Relaxed structures from a DFT study of interstitial H in a stack of amorphous HfO2 between TiN(001) electrodes

They can include metastable forms and reference structures, such as a clean host or a free molecule. Learned potentials proposed many of the starting structures, and made any amorphous part.

A periodic cell (HHf53N65O106Ti65), relaxed in r2SCAN:
290
Lattice="10.79 0 0 0 10.79 0 -0.3902 -0.1193 27.2244" pbc="T T T"
Ti 2.403 0.71 0.031
N 4.48 1.154 0.048
Ti 8.168 4.06 0.049
Ti 1.623 4.915 0.043
Ti 5.699 5.712 0.019
N 7.775 6.144 0.046
N 1.151 6.932 0.028
Ti 3.242 7.335 0.039
N 0.324 0.307 0.055
Ti 6.537 1.672 0.062
N 8.629 1.983 0.063
Ti 10.697 2.308 0.075
Ti 9.852 6.546 0.076
Ti 7.317 8.133 0.055
Ti 0.76 9.032 0.095
Ti 4.866 9.871 0.069
Ti 9.073 10.767 0.105
N 2.4 0.726 2.123
Ti 4.474 1.141 2.122
N 6.543 1.569 2.131
Ti 8.623 1.979 2.146
N 10.704 2.384 2.117
Ti 2.003 2.791 2.093
N 4.056 3.222 2.084
Ti 6.119 3.627 2.089
N 8.201 4.053 2.119
Ti 10.293 4.468 2.082
N 1.573 4.868 2.103
Ti 3.624 5.297 2.088
N 5.709 5.709 2.088
Ti 7.784 6.13 2.137
N 9.863 6.536 2.134
Ti 1.153 6.935 2.136
N 3.229 7.362 2.107
Ti 5.311 7.785 2.126
N 7.37 8.204 2.115
Ti 9.443 8.603 2.079
N 0.74 9.025 2.148
Ti 2.818 9.441 2.055
N 4.881 9.86 2.133
Ti 6.943 10.298 2.069
N 9.038 10.698 2.143
Ti 0.325 0.322 2.155
N 4.467 1.142 4.242
Ti 6.546 1.544 4.246
N 8.62 1.967 4.242
Ti 10.695 2.382 4.213
N 1.979 2.799 4.22
Ti 4.051 3.221 4.216
N 6.125 3.631 4.209
Ti 8.203 4.042 4.222
N 10.283 4.458 4.218
Ti 1.576 4.87 4.204
N 3.637 5.287 4.219
Ti 5.701 5.706 4.218
N 7.793 6.121 4.23
Ti 9.87 6.538 4.245
N 1.151 6.948 4.225
Ti 3.221 7.376 4.223
N 5.304 7.782 4.213
Ti 7.385 8.21 4.234
N 9.452 8.611 4.239
Ti 0.737 9.034 4.238
N 2.813 9.443 4.235
Ti 4.883 9.851 4.24
N 6.96 10.271 4.232
N 0.322 0.311 4.262
Ti 2.398 0.714 4.26
Ti 9.034 10.68 4.262
N 6.544 1.543 6.346
Ti 8.614 1.968 6.341
Ti 1.956 2.791 6.345
N 4.045 3.21 6.327
Ti 6.127 3.614 6.316
N 8.206 4.031 6.328
Ti 10.296 4.453 6.332
N 5.717 5.7 6.302
Ti 7.801 6.105 6.336
Ti 1.131 6.948 6.309
N 3.227 7.363 6.314
Ti 5.324 7.788 6.3
N 7.391 8.191 6.34
N 0.734 9.029 6.349
N 4.886 9.858 6.349
Ti 0.316 0.322 6.37
N 2.382 0.738 6.363
Ti 4.454 1.159 6.384
N 10.685 2.381 6.377
N 1.563 4.871 6.364
Ti 3.643 5.263 6.366
N 9.872 6.524 6.351
Ti 9.471 8.599 6.379
Ti 2.802 9.456 6.412
Ti 6.963 10.257 6.38
N 9.035 10.678 6.385
Ti 3.233 7.332 8.295
Ti 2.328 0.771 8.428
Ti 6.559 1.525 8.403
Ti 4.052 3.278 8.393
N 6.124 3.612 8.366
Ti 8.195 3.961 8.386
N 10.284 4.447 8.43
Ti 5.716 5.725 8.357
Ti 9.952 6.493 8.429
N 1.161 6.959 8.413
N 5.312 7.781 8.399
Ti 7.392 8.214 8.4
Ti 0.715 8.989 8.402
Ti 4.938 9.79 8.396
N 4.445 1.165 8.543
N 8.582 1.943 8.497
Ti 10.666 2.431 8.54
N 1.95 2.811 8.451
Ti 1.518 4.867 8.508
N 3.638 5.317 8.522
N 7.806 6.09 8.471
N 9.489 8.59 8.535
N 2.828 9.405 8.541
Ti 9.022 10.685 8.472
N 0.315 0.319 8.552
N 6.96 10.228 8.557
O 8.165 4.014 10.424
O 5.732 5.737 10.398
O 10.37 2.257 10.503
O 7.641 8.114 10.476
O 0.751 9.203 10.524
O 2.433 0.563 10.605
O 6.533 1.285 10.577
O 4.072 3.322 10.564
O 1.67 5.175 10.565
Hf 7.695 5.947 10.634
O 9.824 6.469 10.579
O 4.796 10.029 10.629
Hf 4.437 1.395 10.716
Hf 3.767 5.32 10.725
Hf 2.84 9.237 10.678
O 9.004 10.597 10.687
O 3.421 7.362 11.095
Hf 0.286 0.545 11.214
Hf 9.727 8.456 11.199
Hf 8.297 2.213 11.281
Hf 6.771 9.838 11.283
Hf 0.556 5.518 12.199
O 5.71 8.444 12.536
O 7.635 6.09 12.67
O 8.327 8.972 12.65
O 1.272 1.326 12.785
O 9.572 1.512 12.808
O 4.149 1.607 12.766
O 7.208 3.032 12.76
O 9.966 4.235 12.844
O 4.226 5.367 12.785
O 10.503 7.349 12.795
O 2.634 9.252 12.817
O -0.122 9.87 12.811
O 6.964 0.241 12.945
O 1.878 3.935 12.987
Hf 3.991 7.436 13.292
O 1.902 6.569 13.535
Hf 3.757 3.567 13.687
Hf 2.765 0.427 13.775
Hf 7.198 7.735 13.833
Hf 8.946 10.617 13.824
Hf 0.34 2.83 13.932
Hf 7.767 4.474 13.905
Hf 0.913 8.412 14.102
O 5.485 7.082 14.655
O 4.403 10.26 14.723
Hf 6.065 0.689 14.776
O 2.411 2.179 14.839
O 7.312 9.377 15.014
O 4.969 2.314 15.136
O 6.26 4.643 15.141
O 0.526 4.672 15.145
O 8.013 1.132 15.181
O 2.992 7.867 15.153
O 1.702 10.118 15.154
O 8.985 3.793 15.335
O 8.171 6.502 15.341
O 9.817 9.606 15.392
O -0.123 1.512 15.473
O 3.428 4.493 15.459
Hf 2.026 5.937 15.697
O 0.431 7.342 15.875
Hf 6.256 6.187 16.407
Hf 9.845 5.361 16.464
Hf 3.775 9.379 16.466
Hf 8.995 2.236 16.634
Hf 3.525 2.608 16.616
O 6.173 -0.045 16.736
Hf 0.397 10.598 16.659
Hf 8.022 9.617 16.92
O 3.312 0.656 17.069
O 4.945 7.835 17.075
H 0.789 5.524 17.218
O 9.341 0.414 17.459
O 2.575 6.605 17.62
O 7.329 2.392 17.668
O 10.184 3.606 17.658
O 7.667 5.217 17.724
O 1.967 9.317 17.704
O 5.045 5.228 17.839
O 7.317 7.867 17.875
O 2.354 3.693 17.953
O 10.208 9.117 18.01
O 1.047 1.133 18.083
O 4.91 2.537 18.057
O 9.886 6.505 18.22
Hf 0.815 7.558 18.204
O 4.467 9.871 18.514
Hf 5.949 0.828 18.666
Hf 6.395 3.852 18.701
O 7.552 10.404 18.838
Hf 2.65 0.091 19.048
Hf 3.321 5.291 18.97
Hf 5.441 8.13 19.046
Hf 0.712 2.889 19.117
Hf 8.301 6.537 19.424
Hf 9.545 10.368 19.579
O 9.76 1.609 19.799
O 3.885 7.077 19.999
O 6.842 2.119 20.077
O 6.389 6.664 20.117
O 0.711 10.174 20.146
O 4.449 1.026 20.212
O 4.713 4.239 20.243
O 1.212 6.977 20.159
O 8.643 8.523 20.216
O 7.604 4.556 20.277
O 1.981 1.675 20.403
O 2.089 4.338 20.406
O 10.328 3.874 20.479
O 5.96 9.368 20.629
O 3.05 9.67 20.776
Hf 8.547 2.811 20.858
O 9.394 6.298 21.189
Hf 0.464 5.389 21.436
Hf 3.453 2.87 21.459
Hf 5.763 5.398 21.68
Hf 2.804 7.673 21.708
Hf 4.712 10.47 21.81
O 9.058 10.651 21.827
Hf 1.514 0.031 21.853
Hf 7.655 9.097 21.855
O 3.297 0.998 22.57
O 4.989 3.527 22.703
O 4.174 6.193 22.673
O 6.659 7.271 22.658
O 8.428 2.407 22.782
O 1.717 6.28 22.76
O 4.246 8.687 22.791
O 2.239 3.574 22.945
O 1.687 9.142 22.916
O 0.532 1.272 23.046
O 7.093 4.822 23.04
Hf 8.571 6.218 23.048
O 6.425 10.408 22.971
O 10.095 4.822 23.092
O 9.003 8.224 23.11
Hf 9.425 1.006 23.581
Hf 2.961 5.238 24.261
Hf 5.172 7.562 24.288
Hf 1.731 2.394 24.64
Hf 5.943 3.611 24.586
Hf 2.325 9.273 24.931
O 5.117 5.561 24.994
O 9.259 6.397 25.049
O 3.072 7.256 24.988
O 8.564 10.531 24.965
O 6.115 1.628 25.078
O 10.363 2.314 25.072
O 3.614 3.318 25.097
Hf 9.853 4.322 25.076
O 1.203 4.57 25.141
O 6.941 8.291 25.125
Hf 9.208 8.484 25.114
O 4.543 9.545 25.133
Hf 6.393 10.459 25.064
O 2.123 0.506 25.156
O 7.87 3.888 25.244
O 0.343 8.931 25.221
N 1.61 2.64 27.071
N 5.731 3.562 27.068
N 2.432 9.296 27.123
Ti 3.677 3.095 27.196
N 9.905 4.339 27.193
N 3.243 5.181 27.187
N 4.918 7.655 27.198
N 9.039 8.519 27.219
N 6.564 10.211 27.182

A periodic cell (HHf53N65O106Ti65), relaxed in r2SCAN:
290
Lattice="10.79 0 0 0 10.79 0 -0.3902 -0.1193 27.2244" pbc="T T T"
Ti 2.401 0.705 0.038
Ti 1.619 4.914 0.047
Ti 5.694 5.709 0.022
N 1.147 6.929 0.031
Ti 3.24 7.331 0.043
N 0.32 0.304 0.058
N 4.477 1.15 0.052
Ti 6.534 1.668 0.064
N 8.624 1.982 0.064
Ti 10.692 2.305 0.079
Ti 8.16 4.058 0.052
N 7.77 6.142 0.051
Ti 9.848 6.547 0.079
Ti 7.312 8.13 0.056
Ti 0.755 9.029 0.098
Ti 4.864 9.867 0.072
Ti 9.068 10.765 0.106
N 2.399 0.724 2.127
Ti 4.473 1.138 2.125
N 6.542 1.566 2.132
Ti 8.621 1.977 2.147
N 10.701 2.382 2.12
Ti 2.001 2.788 2.097
N 4.055 3.219 2.088
Ti 6.118 3.625 2.093
N 8.199 4.051 2.123
Ti 10.29 4.466 2.087
N 1.571 4.865 2.106
Ti 3.623 5.294 2.091
N 5.707 5.706 2.09
Ti 7.782 6.128 2.14
N 9.861 6.534 2.137
Ti 1.151 6.933 2.139
N 3.227 7.359 2.11
Ti 5.31 7.782 2.129
N 7.368 8.202 2.116
Ti 9.441 8.601 2.081
Ti 2.817 9.438 2.059
N 4.88 9.857 2.135
Ti 6.941 10.296 2.071
N 9.036 10.696 2.144
Ti 0.323 0.32 2.157
N 0.738 9.023 2.15
N 4.468 1.14 4.243
Ti 6.547 1.542 4.248
N 8.621 1.966 4.245
Ti 10.695 2.38 4.216
N 1.98 2.796 4.222
Ti 4.052 3.219 4.217
N 6.126 3.629 4.212
Ti 8.204 4.04 4.225
N 10.283 4.456 4.222
Ti 1.577 4.867 4.207
N 3.637 5.285 4.221
Ti 5.702 5.703 4.22
N 7.793 6.119 4.233
Ti 9.871 6.535 4.248
N 1.152 6.946 4.227
Ti 3.222 7.373 4.225
N 5.305 7.779 4.215
Ti 7.386 8.208 4.235
N 9.453 8.609 4.24
Ti 0.738 9.032 4.239
N 2.814 9.44 4.237
Ti 4.885 9.849 4.241
N 6.961 10.269 4.232
N 0.323 0.309 4.263
Ti 2.399 0.712 4.261
Ti 9.035 10.679 4.263
N 6.548 1.542 6.345
Ti 8.618 1.967 6.347
Ti 1.959 2.789 6.346
N 4.049 3.208 6.329
Ti 6.131 3.612 6.319
N 8.21 4.03 6.332
Ti 10.298 4.452 6.335
N 5.72 5.698 6.303
Ti 7.805 6.103 6.34
Ti 1.135 6.946 6.311
N 3.231 7.361 6.315
Ti 5.327 7.785 6.3
N 7.395 8.189 6.341
N 4.89 9.856 6.348
Ti 0.32 0.319 6.371
N 2.386 0.736 6.363
Ti 4.458 1.157 6.384
N 10.689 2.379 6.379
N 1.566 4.869 6.367
Ti 3.646 5.262 6.368
N 9.876 6.522 6.354
Ti 9.475 8.597 6.379
N 0.738 9.027 6.35
Ti 2.805 9.454 6.41
Ti 6.967 10.255 6.378
N 9.039 10.677 6.386
Ti 3.237 7.332 8.298
Ti 2.334 0.768 8.425
Ti 6.565 1.522 8.4
Ti 4.054 3.278 8.393
N 6.128 3.611 8.37
Ti 8.201 3.962 8.392
N 10.289 4.447 8.433
Ti 5.723 5.724 8.357
Ti 9.959 6.494 8.431
N 1.167 6.958 8.415
N 5.318 7.78 8.398
Ti 7.4 8.214 8.401
Ti 0.72 8.987 8.402
Ti 4.946 9.786 8.394
N 4.451 1.162 8.531
N 8.587 1.942 8.513
Ti -0.114 2.43 8.538
N 1.957 2.81 8.452
Ti 1.52 4.866 8.51
N 3.643 5.315 8.515
N 7.814 6.09 8.476
N 9.494 8.589 8.531
N 2.834 9.404 8.538
N 6.967 10.225 8.549
Ti 9.029 10.68 8.472
N 0.321 0.316 8.553
O 8.175 4.017 10.436
O 5.743 5.736 10.392
O 10.395 2.255 10.502
O 7.656 8.118 10.479
O 0.761 9.197 10.521
O 2.442 0.564 10.592
O 6.545 1.273 10.565
O 4.071 3.322 10.598
O 1.668 5.172 10.574
Hf 7.7 5.957 10.633
O 9.84 6.47 10.599
O 4.807 10.024 10.615
Hf 4.452 1.389 10.695
Hf 3.768 5.331 10.714
Hf 2.85 9.239 10.679
O 9.014 10.606 10.688
O 3.419 7.366 11.068
Hf 0.304 0.531 11.206
Hf 8.325 2.19 11.246
Hf 9.745 8.454 11.225
Hf 6.777 9.839 11.292
Hf 0.548 5.523 12.203
O 5.709 8.445 12.534
O 4.203 1.545 12.737
O 7.199 2.99 12.729
O 4.251 5.396 12.739
O 7.651 6.106 12.684
O 8.334 8.971 12.655
O 1.308 1.309 12.775
O 9.609 1.508 12.797
O 9.959 4.206 12.848
O 10.499 7.346 12.833
O 2.677 9.251 12.819
O -0.104 9.863 12.798
O 6.99 0.237 12.948
O 1.881 3.974 13.025
Hf 3.956 7.436 13.298
O 1.907 6.565 13.513
Hf 3.838 3.553 13.62
Hf 2.823 0.408 13.761
Hf 7.807 4.432 13.828
Hf 7.181 7.757 13.835
Hf 8.973 10.614 13.823
Hf 0.386 2.8 13.891
Hf 0.876 8.379 14.204
O 5.458 7.162 14.689
Hf 6.112 0.74 14.787
O 2.477 2.214 14.762
O 4.443 10.277 14.755
O 7.384 9.399 15.015
O 8.076 1.192 15.149
O 4.993 2.342 15.088
O 6.328 4.707 15.077
O 0.359 4.802 15.116
O 2.923 7.845 15.183
O 1.763 10.106 15.173
O 3.692 4.627 15.286
O 9.947 9.563 15.333
O 8.905 3.863 15.397
O 8.179 6.596 15.386
O -0.04 1.546 15.482
Hf 2.034 5.748 15.621
O 0.374 7.197 15.948
H 1.934 3.963 16.445
Hf 9.685 5.538 16.379
Hf 6.151 6.172 16.391
Hf 3.701 9.399 16.443
Hf 3.454 2.722 16.577
O 6.255 0.007 16.734
Hf 9.074 2.294 16.652
Hf 0.427 10.63 16.654
Hf 8.021 9.624 16.944
O 3.179 0.72 17.042
O 4.752 7.766 17.133
O 9.345 0.41 17.392
O 7.463 2.446 17.746
O 10.298 3.649 17.651
O 7.627 5.28 17.697
O 2.102 6.213 17.676
O 1.964 9.293 17.732
O 4.963 5.161 17.791
O 5.012 2.487 17.917
O 7.226 7.89 17.861
O 10.136 9.097 17.995
O 0.945 1.073 18.186
O 9.99 6.387 18.266
O 2.586 3.35 18.401
Hf 0.784 7.661 18.379
O 4.475 9.933 18.45
Hf 5.954 0.84 18.667
Hf 6.371 3.845 18.671
O 7.576 10.429 18.851
Hf 2.664 0.171 19.05
Hf 3.276 5.205 19.022
Hf 5.361 8.134 19.045
Hf 0.662 2.871 19.166
Hf 8.272 6.546 19.4
Hf 9.537 10.395 19.583
O 9.705 1.625 19.807
O 3.796 7.067 19.946
O 6.786 2.13 20.105
O 6.349 6.67 20.094
O 4.389 1.057 20.182
O 4.717 4.217 20.246
O 7.581 4.572 20.242
O 8.634 8.509 20.191
O 0.678 10.098 20.171
O 1.132 7.105 20.312
O 1.904 1.647 20.496
O 10.311 3.869 20.541
O 2.061 4.446 20.535
O 5.944 9.394 20.594
O 3.049 9.672 20.753
Hf 8.5 2.833 20.865
O 9.313 6.289 21.201
Hf 3.418 2.863 21.462
Hf 0.411 5.424 21.482
Hf 5.746 5.387 21.671
Hf 2.769 7.662 21.733
Hf 7.64 9.089 21.83
Hf 4.695 10.469 21.801
O 9.032 10.644 21.814
Hf 1.499 0.006 21.854
O 3.301 0.982 22.578
O 6.637 7.262 22.645
O 4.952 3.532 22.711
O 4.154 6.191 22.656
O 8.414 2.406 22.783
O 1.694 6.269 22.814
O 4.25 8.687 22.773
O 1.701 9.117 22.929
O 2.224 3.539 22.981
O 7.075 4.8 23.022
O 6.414 10.391 22.964
O 0.521 1.219 23.079
O 10.065 4.842 23.117
Hf 8.526 6.223 23.07
O 8.973 8.23 23.112
Hf 9.408 0.999 23.58
Hf 2.949 5.227 24.264
Hf 5.158 7.562 24.281
Hf 5.922 3.604 24.587
Hf 1.719 2.383 24.658
Hf 2.321 9.269 24.944
O 5.112 5.559 24.987
O 3.075 7.254 24.992
O 8.553 10.53 24.968
O 6.11 1.622 25.078
O 10.347 2.314 25.073
O 3.612 3.309 25.113
Hf 9.841 4.322 25.088
O 9.246 6.403 25.064
O 6.929 8.281 25.123
Hf 9.202 8.486 25.116
O 4.536 9.538 25.133
Hf 6.384 10.453 25.059
O 2.127 0.499 25.17
O 7.854 3.899 25.244
O 1.194 4.565 25.154
O 0.336 8.93 25.223
N 1.604 2.636 27.079
N 5.726 3.558 27.072
N 2.428 9.292 27.132
Ti 3.674 3.091 27.2
N 9.899 4.337 27.201
N 3.24 5.178 27.191
N 4.914 7.651 27.205
N 9.034 8.518 27.22
N 6.56 10.208 27.18

A periodic cell (Hf53N65O106Ti65), relaxed in HSE06:
289
Lattice="10.79 0 0 0 10.79 0 -0.3902 -0.1193 27.2244" pbc="T T T"
Ti 4.086 3.237 0.013
N 10.292 4.457 0.014
N 5.313 7.786 0.023
N 9.398 8.657 0.017
N 0.326 0.308 0.079
Ti 2.385 0.713 0.064
N 4.479 1.149 0.098
Ti 6.551 1.679 0.079
N 8.614 1.988 0.1
Ti 10.69 2.266 0.133
Ti 8.13 4.082 0.087
Ti 1.657 4.904 0.091
Ti 5.654 5.715 0.07
N 7.781 6.152 0.096
Ti 9.873 6.596 0.078
N 1.142 6.936 0.062
Ti 3.228 7.344 0.077
Ti 7.347 8.111 0.091
Ti 0.693 9.072 0.13
Ti 4.907 9.884 0.1
Ti 9.066 10.751 0.14
Ti 2.836 9.437 2.038
N 2.393 0.732 2.141
N 10.696 2.397 2.13
Ti 1.98 2.798 2.106
N 4.052 3.232 2.094
Ti 6.141 3.593 2.082
N 8.199 4.058 2.135
Ti 10.277 4.505 2.096
N 1.57 4.869 2.118
Ti 3.606 5.335 2.069
N 5.715 5.714 2.107
N 3.226 7.364 2.13
N 7.37 8.206 2.127
Ti 9.459 8.571 2.062
Ti 6.898 10.34 2.056
Ti 0.326 0.331 2.195
Ti 4.481 1.11 2.154
N 6.548 1.572 2.16
Ti 8.64 2.017 2.173
Ti 7.812 6.109 2.183
N 9.862 6.545 2.16
Ti 1.137 6.919 2.169
Ti 5.315 7.821 2.175
N 0.748 9.03 2.169
N 4.869 9.858 2.159
N 9.041 10.705 2.155
N 4.466 1.146 4.239
N 8.617 1.968 4.244
Ti 10.701 2.348 4.178
N 1.99 2.801 4.232
Ti 4.064 3.261 4.188
N 6.127 3.632 4.22
Ti 8.18 4.04 4.22
N 10.282 4.466 4.221
Ti 1.62 4.86 4.173
N 3.632 5.291 4.221
Ti 5.657 5.729 4.217
N 7.793 6.132 4.233
N 1.154 6.96 4.225
Ti 3.239 7.372 4.228
N 5.308 7.786 4.208
N 9.453 8.616 4.248
Ti 0.737 9.087 4.215
N 2.816 9.45 4.238
Ti 4.872 9.813 4.248
N 6.956 10.273 4.234
N 0.331 0.318 4.269
Ti 2.384 0.72 4.285
Ti 6.558 1.512 4.294
Ti 9.879 6.577 4.298
Ti 7.366 8.239 4.268
Ti 9.061 10.678 4.303
Ti 0.298 0.326 6.349
N 2.381 0.757 6.349
N 6.554 1.559 6.334
Ti 8.582 2.01 6.325
Ti 1.977 2.787 6.333
N 4.047 3.21 6.304
Ti 6.105 3.596 6.315
N 8.207 4.039 6.33
Ti 10.324 4.502 6.318
N 1.565 4.872 6.346
N 5.721 5.705 6.293
Ti 7.844 6.088 6.311
N 9.874 6.52 6.349
Ti 1.095 6.947 6.271
N 3.228 7.363 6.303
Ti 5.343 7.798 6.255
N 7.404 8.194 6.343
N 0.729 9.04 6.334
N 4.893 9.864 6.344
Ti 4.481 1.19 6.369
N 10.687 2.386 6.372
Ti 3.629 5.222 6.395
Ti 9.491 8.557 6.396
Ti 2.79 9.485 6.436
Ti 6.966 10.292 6.395
N 9.031 10.689 6.381
Ti 3.252 7.341 8.234
N 6.128 3.623 8.341
Ti 5.698 5.748 8.328
Ti 2.301 0.76 8.382
Ti 6.58 1.492 8.359
N 1.954 2.828 8.412
Ti 4.058 3.334 8.378
Ti 8.203 3.959 8.37
N 10.287 4.454 8.404
Ti 9.957 6.512 8.381
N 1.167 6.968 8.379
N 5.312 7.793 8.382
Ti 7.345 8.242 8.366
Ti 0.774 8.992 8.386
Ti 4.897 9.761 8.373
Ti 9.074 10.701 8.427
N 0.328 0.327 8.528
N 4.438 1.168 8.519
N 8.587 1.949 8.492
Ti 10.656 2.456 8.519
Ti 1.543 4.865 8.474
N 3.634 5.348 8.517
N 7.808 6.102 8.451
N 9.502 8.607 8.549
N 2.837 9.408 8.534
N 6.95 10.226 8.564
O 8.184 4.033 10.394
O 5.739 5.755 10.371
O 7.625 8.13 10.443
O 10.392 2.277 10.475
O 4.078 3.35 10.545
O 0.754 9.236 10.499
O 2.436 0.576 10.6
O 6.535 1.29 10.561
O 1.677 5.182 10.554
Hf 7.699 5.968 10.597
O 9.82 6.478 10.559
Hf 2.842 9.255 10.649
O 4.798 10.052 10.619
Hf 4.44 1.422 10.663
Hf 3.774 5.345 10.697
O 9.005 10.638 10.667
Hf 9.718 8.488 11.11
Hf 0.307 0.572 11.208
Hf 8.319 2.208 11.214
O 3.426 7.385 11.159
Hf 6.78 9.876 11.236
Hf 0.56 5.575 12.159
O 5.714 8.465 12.526
O 8.338 8.995 12.608
O 4.143 1.648 12.739
O 7.262 3.057 12.71
O 7.648 6.118 12.661
O 10.535 7.412 12.718
O 1.285 1.358 12.798
O 9.592 1.54 12.771
O 4.22 5.396 12.786
O 2.637 9.278 12.82
O -0.11 9.915 12.776
O 6.972 0.246 12.941
O 10.023 4.32 12.966
O 1.883 3.996 13.051
Hf 3.974 7.48 13.259
O 1.877 6.592 13.527
Hf 2.802 0.435 13.742
Hf 3.789 3.59 13.691
Hf 7.189 7.775 13.791
Hf 8.965 10.642 13.785
Hf 7.791 4.485 13.864
Hf 0.402 2.856 13.959
Hf 0.83 8.464 14.108
O 5.481 7.167 14.672
O 4.432 10.286 14.734
Hf 6.114 0.707 14.78
O 2.451 2.193 14.829
O 7.405 9.395 15.008
O 8.057 1.182 15.14
O 5 2.327 15.119
O 6.254 4.692 15.077
O 2.942 7.882 15.168
O 1.761 10.14 15.173
O 8.166 6.525 15.348
O 9.965 9.571 15.284
O 8.957 3.867 15.377
O 0.584 4.614 15.442
O -0.08 1.543 15.494
O 3.438 4.513 15.48
Hf 2.039 5.978 15.605
O 0.289 7.144 15.772
Hf 9.751 5.501 16.409
Hf 6.208 6.192 16.379
Hf 3.745 9.396 16.449
Hf 9.033 2.281 16.642
Hf 3.545 2.606 16.605
Hf 0.412 10.626 16.642
O 6.235 -0.035 16.736
Hf 8.024 9.613 16.948
O 3.287 0.659 17.076
O 4.797 7.754 17.119
O 9.338 0.407 17.39
O 7.367 2.418 17.674
O 10.196 3.622 17.705
O 7.674 5.268 17.704
O 2.094 6.358 17.686
O 1.977 9.286 17.718
O 5.018 5.192 17.812
O 7.259 7.87 17.856
O 4.948 2.508 18.031
O 2.381 3.583 18.003
O 10.139 9.102 17.993
O 1.025 1.081 18.135
O 10.052 6.412 18.271
Hf 0.799 7.733 18.537
O 4.495 9.871 18.475
Hf 5.968 0.824 18.673
Hf 6.397 3.851 18.692
O 7.584 10.409 18.854
Hf 3.292 5.22 18.963
Hf 2.685 0.102 19.062
Hf 0.686 2.87 19.128
Hf 5.387 8.09 19.055
Hf 8.312 6.517 19.416
Hf 9.532 10.377 19.613
O 9.747 1.595 19.798
O 3.8 7.04 19.942
O 6.831 2.125 20.071
O 6.384 6.63 20.1
O 0.712 10.043 20.13
O 4.447 0.991 20.186
O 4.696 4.22 20.244
O 7.623 4.543 20.239
O 8.655 8.477 20.204
O 1.966 1.633 20.43
O 2.068 4.356 20.421
O 1.153 7.078 20.401
O 10.348 3.821 20.558
O 5.967 9.339 20.612
O 3.061 9.641 20.768
Hf 8.542 2.807 20.865
O 9.361 6.245 21.214
Hf 3.429 2.851 21.515
Hf 0.441 5.357 21.523
Hf 5.747 5.372 21.701
Hf 2.79 7.643 21.785
Hf 4.727 10.432 21.809
O 9.057 10.614 21.799
Hf 1.524 -0.017 21.855
Hf 7.657 9.06 21.86
O 3.311 0.959 22.551
O 4.965 3.527 22.721
O 4.17 6.18 22.684
O 6.66 7.231 22.659
O 8.441 2.368 22.77
O 1.725 6.231 22.836
O 4.285 8.666 22.781
O 1.733 9.12 22.943
O 2.221 3.537 22.983
O 7.089 4.779 23.031
O 6.434 10.364 22.977
O 0.543 1.183 23.084
O 10.082 4.819 23.145
Hf 8.547 6.196 23.085
O 8.987 8.201 23.129
Hf 9.437 0.992 23.609
Hf 2.954 5.237 24.326
Hf 5.163 7.562 24.313
Hf 5.931 3.607 24.634
Hf 1.718 2.395 24.716
O 5.119 5.566 25.007
O 3.087 7.26 25.006
Hf 2.317 9.276 25.018
O 8.559 10.522 24.97
O 6.114 1.625 25.094
O 10.345 2.311 25.081
O 3.61 3.315 25.129
Hf 9.844 4.326 25.148
O 9.251 6.388 25.082
Hf 9.202 8.47 25.145
Hf 6.389 10.453 25.098
O 2.132 0.514 25.205
O 1.194 4.56 25.181
O 6.927 8.28 25.152
O 0.334 8.945 25.246
O 4.537 9.537 25.152
O 7.855 3.907 25.279
N 1.612 2.636 27.085
N 5.722 3.571 27.073
N 3.24 5.189 27.17
N 2.43 9.306 27.159
N 6.573 10.211 27.207
